Relaxed structures from a DFT study of interstitial Si inside the layer in free-standing monolayer MoSi2N4

They can include metastable forms and reference structures, such as a clean host or a free molecule. Learned potentials proposed many of the starting structures, and made any amorphous part.

A slab (Mo36N144Si73, net moment 2 μB), relaxed in rev-vdW-DF2:
253
Lattice="17.4158 0 0 -8.7079 15.0825 0 0 0 23" pbc="T T F"
N 1.482 0.855 7.895
N 15.935 0.855 7.896
N 0 3.422 7.878
N -5.744 13.372 7.878
N 5.744 13.371 7.878
N 8.708 13.371 7.895
N 4.364 0.834 8.015
N 7.259 0.838 8.027
N 10.157 0.838 8.027
N 13.052 0.834 8.015
N 2.905 3.362 8.015
N 5.805 3.352 8.027
N 8.708 3.352 8.025
N 11.611 3.352 8.027
N 14.511 3.362 8.015
N -1.455 5.884 8.018
N 1.455 5.884 8.018
N 4.355 5.867 8.027
N 7.257 5.865 8.025
N 10.159 5.865 8.025
N 13.061 5.867 8.027
N -2.902 8.38 8.025
N 0 8.384 8.021
N 2.902 8.38 8.025
N 5.804 8.377 8.027
N 8.708 8.379 8.027
N 11.612 8.377 8.027
N -4.339 10.881 8.018
N -1.447 10.89 8.021
N 1.447 10.89 8.021
N 4.339 10.881 8.018
N 7.249 10.886 8.015
N 10.167 10.886 8.015
N -2.885 13.4 8.018
N 0 13.406 8.025
N 2.885 13.4 8.018
Si 0 1.731 8.341
Si -7.209 14.217 8.342
Si 7.209 14.217 8.342
Si 2.912 1.681 8.495
Si 5.808 1.675 8.527
Si 8.708 1.677 8.526
Si 11.608 1.675 8.527
Si 14.504 1.681 8.495
Si -1.447 4.206 8.496
Si 1.447 4.206 8.496
Si 4.354 4.193 8.527
Si 7.257 4.19 8.526
Si 10.159 4.19 8.526
Si 13.062 4.193 8.527
Si -2.904 6.708 8.527
Si 0 6.712 8.522
Si 2.904 6.708 8.527
Si 5.806 6.703 8.526
Si 8.708 6.703 8.526
Si 11.61 6.703 8.526
Si -4.351 9.213 8.527
Si -1.45 9.218 8.524
Si 1.45 9.218 8.524
Si 4.351 9.213 8.527
Si 7.254 9.215 8.527
Si 10.162 9.215 8.527
Si -5.789 11.727 8.496
Si -2.895 11.726 8.522
Si 0 11.73 8.524
Si 2.895 11.726 8.522
Si 5.789 11.727 8.496
Si 8.708 11.72 8.495
Si -4.342 14.232 8.496
Si -1.447 14.244 8.527
Si 1.446 14.244 8.527
Si 4.342 14.232 8.496
N 0 1.928 10.085
N -7.039 14.119 10.086
N 7.038 14.118 10.085
N 2.902 1.675 10.25
N 5.803 1.674 10.27
N 8.708 1.677 10.27
N 11.613 1.674 10.27
N 14.515 1.675 10.251
N -1.45 4.204 10.251
N 1.45 4.204 10.25
N 4.351 4.189 10.27
N 7.256 4.189 10.269
N 10.16 4.189 10.269
N 13.065 4.189 10.27
N -2.903 6.705 10.27
N 0 6.708 10.267
N 2.903 6.705 10.27
N 5.806 6.703 10.27
N 8.708 6.704 10.269
N 11.61 6.703 10.27
N -4.353 9.216 10.27
N -1.451 9.218 10.268
N 1.451 9.218 10.268
N 4.353 9.216 10.27
N 7.256 9.22 10.27
N 10.16 9.22 10.27
N -5.793 11.725 10.25
N -2.899 11.729 10.267
N 0 11.73 10.268
N 2.899 11.729 10.267
N 5.792 11.725 10.25
N 8.708 11.732 10.25
N -4.342 14.237 10.25
N -1.45 14.244 10.27
N 1.45 14.244 10.27
N 4.342 14.236 10.251
Mo 0 0.001 10.363
Mo 2.913 -0.001 11.501
Mo 8.708 0.001 11.514
Mo 14.502 -0.001 11.501
Mo -1.456 2.524 11.501
Mo 1.456 2.524 11.501
Mo 4.348 2.511 11.512
Mo 7.255 2.513 11.514
Mo 10.161 2.513 11.514
Mo 13.067 2.511 11.512
Mo -2.895 5.028 11.512
Mo 0 5.03 11.511
Mo 2.895 5.028 11.512
Mo 5.804 5.026 11.514
Mo 8.708 5.027 11.515
Mo 11.612 5.026 11.514
Mo -4.355 7.541 11.514
Mo -1.451 7.543 11.514
Mo 1.451 7.543 11.514
Mo 4.355 7.541 11.514
Mo 7.257 7.543 11.514
Mo 10.159 7.543 11.514
Mo -5.801 10.061 11.512
Mo -2.901 10.054 11.513
Mo 0 10.055 11.514
Mo 2.901 10.054 11.514
Mo 5.801 10.061 11.512
Mo 8.708 10.061 11.512
Mo -7.251 12.56 11.501
Mo -4.352 12.567 11.511
Mo -1.45 12.568 11.513
Mo 1.45 12.568 11.513
Mo 4.352 12.567 11.511
Mo 7.25 12.56 11.501
Mo -2.906 15.076 11.512
Mo 2.906 15.076 11.512
Si 0 0 12.546
N 2.893 1.67 12.76
N 5.801 1.673 12.756
N 8.708 1.677 12.759
N 11.615 1.673 12.756
N 14.523 1.67 12.76
N -1.442 4.187 12.766
N 1.442 4.187 12.766
N 4.349 4.188 12.756
N 7.256 4.189 12.759
N 10.16 4.189 12.759
N 13.067 4.188 12.756
N -2.903 6.704 12.757
N 0 6.706 12.759
N 2.903 6.704 12.757
N 5.806 6.703 12.759
N 8.708 6.705 12.759
N 11.61 6.703 12.759
N -4.354 9.217 12.757
N -1.451 9.218 12.76
N 1.451 9.217 12.76
N 4.354 9.217 12.757
N 7.256 9.222 12.756
N 10.16 9.222 12.756
N -5.803 11.74 12.765
N -2.901 11.73 12.758
N 0 11.73 12.76
N 2.901 11.73 12.758
N 5.803 11.74 12.766
N 8.708 11.742 12.76
N -4.361 14.238 12.765
N -1.451 14.244 12.757
N 1.451 14.244 12.757
N 4.361 14.238 12.766
N 0 1.705 12.932
N -7.231 14.23 12.932
N 7.231 14.23 12.932
Si 2.901 1.675 14.511
Si 5.805 1.675 14.499
Si 8.708 1.677 14.502
Si 11.611 1.675 14.499
Si 14.514 1.675 14.511
Si -1.451 4.201 14.514
Si 1.451 4.202 14.514
Si 4.353 4.19 14.499
Si 7.256 4.189 14.503
Si 10.159 4.189 14.503
Si 13.063 4.19 14.499
Si -2.905 6.706 14.5
Si 0 6.709 14.502
Si 2.904 6.706 14.5
Si 5.806 6.703 14.502
Si 8.708 6.704 14.503
Si 11.61 6.703 14.502
Si -4.352 9.214 14.5
Si -1.451 9.217 14.503
Si 1.451 9.217 14.503
Si 4.352 9.214 14.5
Si 7.256 9.218 14.499
Si 10.16 9.218 14.499
Si -5.795 11.725 14.514
Si -2.898 11.728 14.502
Si 0 11.73 14.503
Si 2.898 11.728 14.502
Si 5.795 11.725 14.514
Si 8.708 11.732 14.511
Si -4.344 14.238 14.514
Si -1.448 14.245 14.5
Si 1.448 14.245 14.5
Si 4.344 14.238 14.514
Si 0 1.719 14.679
Si -7.22 14.223 14.679
Si 7.22 14.223 14.679
N 4.356 0.836 15.003
N 7.257 0.838 15.001
N 10.159 0.838 15.001
N 13.06 0.836 15.003
N 2.902 3.355 15.003
N 5.804 3.351 15.001
N 8.708 3.352 15.004
N 11.612 3.351 15.001
N 14.514 3.354 15.003
N -1.454 5.877 15.004
N 1.454 5.877 15.004
N 4.354 5.865 15.001
N 7.257 5.865 15.004
N 10.159 5.865 15.004
N 13.061 5.865 15.001
N -2.903 8.379 15.002
N 0 8.382 15.005
N 2.903 8.379 15.002
N 5.806 8.379 15.001
N 8.708 8.381 15.001
N 11.61 8.379 15.001
N -4.345 10.885 15.003
N -1.449 10.892 15.005
N 1.449 10.892 15.005
N 4.345 10.885 15.004
N 7.254 10.892 15.003
N 10.162 10.892 15.003
N -2.892 13.403 15.003
N 0 13.407 15.002
N 2.891 13.403 15.004
N 1.468 0.847 15.122
N 15.948 0.847 15.122
N 0 3.405 15.097
N -5.759 13.38 15.097
N 5.759 13.38 15.097
N 8.708 13.388 15.122

A slab (Mo36N144Si73, charge -1, net moment 1 μB), relaxed in rev-vdW-DF2:
253
Lattice="17.4158 0 0 -8.7079 15.0825 0 0 0 23" pbc="T T F"
N 5.72 13.358 7.847
N 15.939 0.847 7.914
N 1.52 0.878 7.865
N 0.005 3.401 7.912
N -5.761 13.387 7.913
N 8.703 13.379 7.913
N 4.378 0.837 8.032
N 7.264 0.838 8.045
N 10.159 0.836 8.045
N 13.054 0.831 8.032
N 11.613 3.35 8.046
N 2.914 3.373 8.032
N 5.81 3.355 8.047
N 8.711 3.353 8.044
N 14.514 3.357 8.034
N -1.454 5.878 8.034
N 1.453 5.88 8.036
N 4.358 5.872 8.045
N 7.259 5.868 8.044
N 10.16 5.866 8.044
N 13.061 5.865 8.046
N -2.905 8.378 8.043
N -0.004 8.381 8.039
N 2.898 8.376 8.042
N 5.804 8.38 8.045
N 8.708 8.382 8.046
N 11.61 8.379 8.046
N -4.345 10.885 8.034
N -1.452 10.889 8.039
N 1.439 10.886 8.037
N 4.329 10.874 8.03
N 7.247 10.89 8.032
N 10.164 10.89 8.034
N -2.889 13.401 8.036
N -0.005 13.404 8.042
N 2.874 13.395 8.03
Si 7.188 14.205 8.346
Si 0.029 1.692 8.403
Si -7.229 14.262 8.404
Si 2.922 1.687 8.504
Si 14.515 1.673 8.519
Si -1.437 4.192 8.519
Si 1.446 4.197 8.521
Si 10.163 4.189 8.55
Si -2.902 6.704 8.549
Si -0.002 6.706 8.545
Si 2.901 6.704 8.549
Si 8.71 6.707 8.55
Si -4.353 9.218 8.549
Si -1.454 9.216 8.546
Si 1.446 9.214 8.546
Si 4.347 9.211 8.549
Si -5.796 11.742 8.519
Si -2.901 11.728 8.545
Si -0.006 11.728 8.546
Si 2.888 11.723 8.541
Si 5.78 11.727 8.507
Si 8.707 11.733 8.519
Si -4.351 14.236 8.522
Si -1.451 14.243 8.549
Si 1.443 14.241 8.549
Si 4.338 14.224 8.507
Si 5.814 1.676 8.552
Si 8.712 1.676 8.551
Si 11.613 1.671 8.55
Si 4.358 4.197 8.552
Si 7.26 4.191 8.55
Si 13.067 4.188 8.551
Si 5.807 6.706 8.551
Si 11.612 6.704 8.55
Si 7.254 9.221 8.55
Si 10.161 9.223 8.551
N 0.002 1.907 10.129
N -7.056 14.131 10.13
N 6.957 14.071 10.062
N 2.908 1.679 10.264
N 5.81 1.675 10.293
N 8.711 1.677 10.292
N 11.616 1.672 10.291
N 14.523 1.67 10.273
N -1.446 4.203 10.27
N 1.454 4.205 10.274
N 4.356 4.194 10.293
N 7.26 4.192 10.292
N 10.163 4.189 10.292
N 13.068 4.185 10.293
N -2.902 6.704 10.291
N -0.001 6.707 10.288
N 2.903 6.705 10.291
N 5.808 6.705 10.292
N 8.71 6.707 10.292
N 11.611 6.704 10.292
N -4.353 9.218 10.291
N -1.452 9.217 10.288
N 1.447 9.215 10.288
N 4.349 9.213 10.291
N 7.256 9.223 10.291
N 10.159 9.224 10.293
N -5.792 11.729 10.271
N -2.9 11.728 10.288
N -0.004 11.728 10.288
N 2.89 11.724 10.285
N 5.777 11.715 10.263
N 8.707 11.741 10.273
N -4.34 14.239 10.274
N -1.45 14.244 10.291
N 1.445 14.242 10.291
N 4.326 14.228 10.263
Mo 8.622 15.034 10.368
Mo 2.914 0.011 11.521
Mo 8.707 0 11.536
Mo -1.438 2.527 11.523
Mo 1.467 2.518 11.521
Mo 4.353 2.513 11.532
Mo 7.259 2.514 11.536
Mo 10.165 2.512 11.536
Mo 13.074 2.505 11.534
Mo -2.892 5.025 11.535
Mo -0.001 5.029 11.533
Mo 2.896 5.03 11.534
Mo 5.807 5.029 11.536
Mo 8.711 5.029 11.537
Mo 11.616 5.026 11.536
Mo -4.353 7.542 11.536
Mo -1.451 7.543 11.535
Mo 1.45 7.542 11.535
Mo 4.354 7.541 11.536
Mo 7.258 7.547 11.536
Mo 10.16 7.547 11.536
Mo -5.802 10.066 11.535
Mo -2.901 10.054 11.535
Mo -0.003 10.054 11.535
Mo 2.896 10.052 11.534
Mo 5.796 10.06 11.532
Mo 8.706 10.07 11.534
Mo -7.24 12.573 11.523
Mo -4.353 12.568 11.533
Mo -1.451 12.567 11.535
Mo 1.445 12.565 11.534
Mo 4.341 12.561 11.529
Mo 7.23 12.566 11.51
Mo -2.904 15.076 11.534
Mo 2.903 15.072 11.532
Mo 5.789 15.06 11.51
Si 0.012 0.007 12.528
N 2.904 1.677 12.784
N 5.806 1.674 12.777
N 8.711 1.677 12.781
N 11.618 1.67 12.777
N 14.528 1.662 12.777
N -1.441 4.187 12.791
N 1.446 4.187 12.786
N 4.353 4.191 12.777
N 7.259 4.191 12.782
N 10.164 4.189 12.781
N 13.07 4.184 12.777
N -2.902 6.703 12.779
N -0.001 6.706 12.781
N 2.902 6.705 12.78
N 5.808 6.706 12.781
N 8.71 6.707 12.781
N 11.611 6.704 12.78
N -4.353 9.218 12.779
N -1.452 9.217 12.782
N 1.448 9.216 12.782
N 4.35 9.216 12.779
N 7.255 9.226 12.777
N 10.158 9.226 12.777
N -5.802 11.741 12.791
N -2.901 11.729 12.781
N -0.003 11.729 12.782
N 2.894 11.726 12.781
N 5.794 11.738 12.786
N 8.703 11.75 12.777
N -4.359 14.241 12.786
N -1.451 14.244 12.78
N 1.449 14.242 12.779
N 4.355 14.232 12.786
N 0.013 1.704 12.954
N -7.226 14.241 12.954
N 7.238 14.233 12.951
Si 2.903 1.676 14.531
Si 5.806 1.675 14.517
Si 8.71 1.676 14.521
Si 11.615 1.673 14.517
Si 14.52 1.672 14.521
Si -1.449 4.199 14.535
Si 1.451 4.2 14.53
Si 4.354 4.191 14.517
Si 7.258 4.19 14.522
Si 10.162 4.189 14.522
Si 13.066 4.187 14.518
Si -2.904 6.705 14.519
Si 0 6.708 14.522
Si 2.904 6.706 14.52
Si 5.807 6.705 14.521
Si 8.709 6.706 14.522
Si 11.611 6.703 14.521
Si -4.353 9.215 14.519
Si -1.452 9.217 14.523
Si 1.45 9.217 14.523
Si 4.352 9.215 14.519
Si 7.256 9.222 14.517
Si 10.159 9.222 14.518
Si -5.796 11.728 14.535
Si -2.899 11.728 14.522
Si -0.001 11.73 14.523
Si 2.897 11.728 14.522
Si 5.795 11.728 14.531
Si 8.708 11.739 14.521
Si -4.345 14.24 14.53
Si -1.448 14.244 14.52
Si 1.449 14.244 14.519
Si 4.347 14.237 14.531
Si 0.003 1.715 14.692
Si -7.221 14.228 14.692
Si 7.224 14.226 14.687
N 4.36 0.837 15.03
N 7.259 0.838 15.027
N 10.161 0.837 15.026
N 13.062 0.835 15.027
N 11.613 3.35 15.025
N 2.905 3.357 15.031
N 5.806 3.352 15.026
N 8.71 3.352 15.029
N 14.515 3.352 15.03
N -1.454 5.877 15.032
N 1.454 5.877 15.029
N 4.356 5.867 15.027
N 7.258 5.867 15.029
N 10.16 5.866 15.029
N 13.062 5.864 15.026
N -2.903 8.379 15.028
N -0.001 8.382 15.032
N 2.902 8.38 15.029
N 5.806 8.381 15.026
N 8.707 8.382 15.025
N 11.61 8.379 15.026
N -4.346 10.885 15.031
N -1.45 10.891 15.032
N 1.447 10.891 15.032
N 4.344 10.885 15.03
N 7.254 10.895 15.027
N 10.161 10.894 15.03
N -2.891 13.404 15.029
N 0 13.406 15.029
N 2.891 13.402 15.03
N 15.951 0.848 15.149
N 0.002 3.404 15.123
N -5.759 13.382 15.123
N 5.761 13.381 15.12
N 8.71 13.39 15.149
N 1.473 0.85 15.153

A slab (Mo36N144Si73, charge -2), relaxed in rev-vdW-DF2:
253
Lattice="17.4158 0 0 -8.7079 15.0825 0 0 0 23" pbc="T T F"
N 1.522 0.884 7.843
N 8.703 13.323 7.844
N 15.953 0.844 7.903
N 0.007 3.431 7.854
N -5.799 13.403 7.949
N 5.739 13.361 7.853
N 4.376 0.838 8.029
N 7.263 0.84 8.04
N 10.162 0.837 8.039
N 13.061 0.831 8.022
N 11.617 3.348 8.039
N 2.912 3.376 8.025
N 5.809 3.354 8.043
N 8.712 3.351 8.039
N 14.519 3.356 8.022
N -1.456 5.891 8.02
N 1.453 5.894 8.022
N 4.356 5.872 8.039
N 7.259 5.864 8.04
N 10.162 5.862 8.039
N 13.064 5.864 8.039
N -2.908 8.385 8.036
N -0.006 8.391 8.03
N 2.897 8.382 8.035
N 5.8 8.374 8.039
N 8.708 8.375 8.043
N 11.612 8.373 8.04
N -4.353 10.892 8.032
N -1.457 10.896 8.033
N 1.438 10.892 8.03
N 4.33 10.877 8.022
N 7.241 10.873 8.025
N 10.169 10.874 8.029
N -2.902 13.406 8.032
N -0.008 13.408 8.036
N 2.878 13.397 8.02
Si 0.041 1.715 8.363
Si 7.242 14.19 8.363
Si 2.914 1.684 8.5
Si 11.621 1.668 8.548
Si 14.529 1.667 8.515
Si -1.432 4.201 8.502
Si 1.443 4.206 8.507
Si 10.167 4.185 8.55
Si 13.074 4.185 8.548
Si -2.902 6.71 8.547
Si -0.002 6.716 8.538
Si 2.901 6.71 8.547
Si -4.358 9.225 8.548
Si -1.457 9.223 8.544
Si 1.445 9.22 8.544
Si 4.347 9.215 8.547
Si -2.91 11.735 8.545
Si -0.008 11.733 8.544
Si 2.891 11.727 8.538
Si 5.787 11.73 8.507
Si 8.707 11.717 8.5
Si -5.81 11.754 8.525
Si -4.377 14.237 8.525
Si -1.46 14.244 8.548
Si 1.446 14.241 8.547
Si 4.354 14.222 8.502
Si -7.313 14.278 8.468
Si 5.809 1.673 8.553
Si 8.713 1.674 8.55
Si 4.354 4.196 8.552
Si 7.259 4.188 8.551
Si 5.805 6.703 8.551
Si 8.71 6.702 8.551
Si 11.615 6.7 8.55
Si 7.251 9.214 8.552
Si 10.163 9.216 8.553
N 0.01 2.01 10.069
N 6.971 14.069 10.068
N -7.109 14.16 10.18
N 2.902 1.675 10.262
N 5.808 1.674 10.293
N 8.712 1.675 10.29
N 11.622 1.67 10.288
N 14.532 1.665 10.265
N -1.448 4.223 10.255
N 1.457 4.225 10.261
N 4.354 4.195 10.291
N 7.26 4.189 10.291
N 10.166 4.185 10.29
N 13.072 4.183 10.288
N -2.902 6.71 10.287
N -0.001 6.717 10.281
N 2.903 6.711 10.287
N 5.807 6.702 10.291
N 8.71 6.701 10.291
N 11.613 6.7 10.29
N -4.355 9.219 10.289
N -1.454 9.222 10.285
N 1.447 9.22 10.284
N 4.348 9.213 10.287
N 7.252 9.215 10.291
N 10.162 9.216 10.293
N -5.798 11.728 10.276
N -2.904 11.731 10.288
N -0.005 11.731 10.285
N 2.89 11.725 10.281
N 5.777 11.709 10.261
N 8.708 11.732 10.262
N -4.348 14.24 10.276
N -1.454 14.244 10.289
N 1.446 14.24 10.287
N 4.327 14.225 10.255
Mo 17.263 0.088 10.363
Mo 2.905 -0.001 11.525
Mo -1.42 2.546 11.503
Mo 1.46 2.536 11.509
Mo 4.348 2.513 11.53
Mo 7.259 2.512 11.535
Mo 10.169 2.508 11.533
Mo 13.084 2.501 11.528
Mo -2.89 5.03 11.529
Mo -0.002 5.041 11.526
Mo 2.894 5.035 11.53
Mo 5.805 5.027 11.534
Mo 8.713 5.025 11.535
Mo 11.62 5.021 11.533
Mo -4.353 7.543 11.533
Mo -1.45 7.548 11.532
Mo 1.45 7.548 11.532
Mo 4.353 7.542 11.534
Mo 7.257 7.542 11.534
Mo 10.162 7.54 11.535
Mo -5.802 10.064 11.535
Mo -2.903 10.056 11.533
Mo -0.003 10.057 11.532
Mo 2.896 10.053 11.532
Mo 5.794 10.059 11.53
Mo 8.706 10.061 11.53
Mo -7.255 12.568 11.525
Mo -4.358 12.571 11.534
Mo -1.453 12.569 11.533
Mo 1.446 12.564 11.532
Mo 4.342 12.564 11.526
Mo 7.242 12.551 11.509
Mo 5.793 15.039 11.503
Mo -2.908 15.075 11.535
Mo 0 15.081 11.533
Mo 2.907 15.07 11.529
Si -8.674 15.063 12.503
N 2.898 1.674 12.779
N 5.804 1.674 12.776
N 8.713 1.675 12.778
N 11.625 1.668 12.773
N 14.539 1.661 12.768
N -1.438 4.196 12.788
N 1.444 4.197 12.782
N 4.349 4.192 12.774
N 7.259 4.188 12.78
N 10.167 4.185 12.778
N 13.076 4.181 12.773
N -2.9 6.707 12.777
N 0 6.713 12.779
N 2.901 6.708 12.778
N 5.807 6.703 12.779
N 8.71 6.702 12.78
N 11.614 6.7 12.778
N -4.353 9.218 12.778
N -1.452 9.22 12.78
N 1.447 9.219 12.78
N 4.349 9.216 12.778
N 7.252 9.22 12.774
N 10.16 9.219 12.776
N -5.807 11.737 12.789
N -2.902 11.73 12.779
N -0.003 11.73 12.78
N 2.894 11.726 12.779
N 5.795 11.733 12.782
N 8.707 11.736 12.779
N -4.36 14.243 12.789
N -1.451 14.243 12.778
N 1.45 14.241 12.777
N 4.355 14.23 12.788
N 0.021 1.691 12.946
N 7.254 14.219 12.946
N -7.216 14.221 12.958
Si 2.901 1.673 14.52
Si 5.805 1.674 14.513
Si 8.712 1.675 14.516
Si 11.621 1.671 14.511
Si 14.528 1.667 14.503
Si -1.446 4.197 14.528
Si 1.45 4.198 14.523
Si 4.352 4.189 14.511
Si 7.258 4.188 14.518
Si 10.165 4.186 14.517
Si 13.071 4.183 14.511
Si -2.901 6.704 14.514
Si 0 6.708 14.517
Si 2.903 6.706 14.515
Si 5.806 6.703 14.517
Si 8.71 6.703 14.518
Si 11.614 6.7 14.516
Si -4.352 9.214 14.515
Si -1.451 9.217 14.519
Si 1.45 9.218 14.519
Si 4.352 9.215 14.515
Si 7.256 9.219 14.511
Si 10.16 9.218 14.513
Si -5.796 11.727 14.53
Si -2.899 11.729 14.517
Si 0 11.731 14.519
Si 2.899 11.728 14.517
Si 5.797 11.728 14.523
Si 8.709 11.734 14.52
Si -4.346 14.239 14.53
Si -1.448 14.244 14.515
Si 1.452 14.243 14.514
Si 4.35 14.237 14.528
Si 0.006 1.708 14.674
Si -7.22 14.224 14.691
Si 7.231 14.223 14.674
N 4.36 0.837 15.035
N 7.26 0.839 15.028
N 10.164 0.837 15.026
N 13.067 0.835 15.029
N 11.616 3.348 15.026
N 14.518 3.349 15.029
N 2.904 3.356 15.03
N 5.806 3.352 15.028
N 8.711 3.351 15.03
N -1.452 5.877 15.035
N 1.454 5.877 15.032
N 4.354 5.866 15.029
N 7.258 5.865 15.032
N 10.161 5.863 15.031
N 13.065 5.862 15.026
N -2.902 8.378 15.031
N 0 8.383 15.034
N 2.902 8.38 15.031
N 5.805 8.378 15.029
N 8.708 8.379 15.028
N 11.612 8.376 15.028
N -4.344 10.883 15.033
N -1.449 10.892 15.035
N 1.448 10.891 15.034
N 4.345 10.885 15.032
N 7.254 10.89 15.03
N 10.163 10.888 15.035
N -2.889 13.403 15.033
N 0.001 13.407 15.031
N 2.893 13.402 15.035
N 15.955 0.843 15.147
N 0.004 3.4 15.12
N -5.756 13.378 15.132
N 5.765 13.379 15.12
N 1.475 0.846 15.157
N 8.713 13.382 15.157
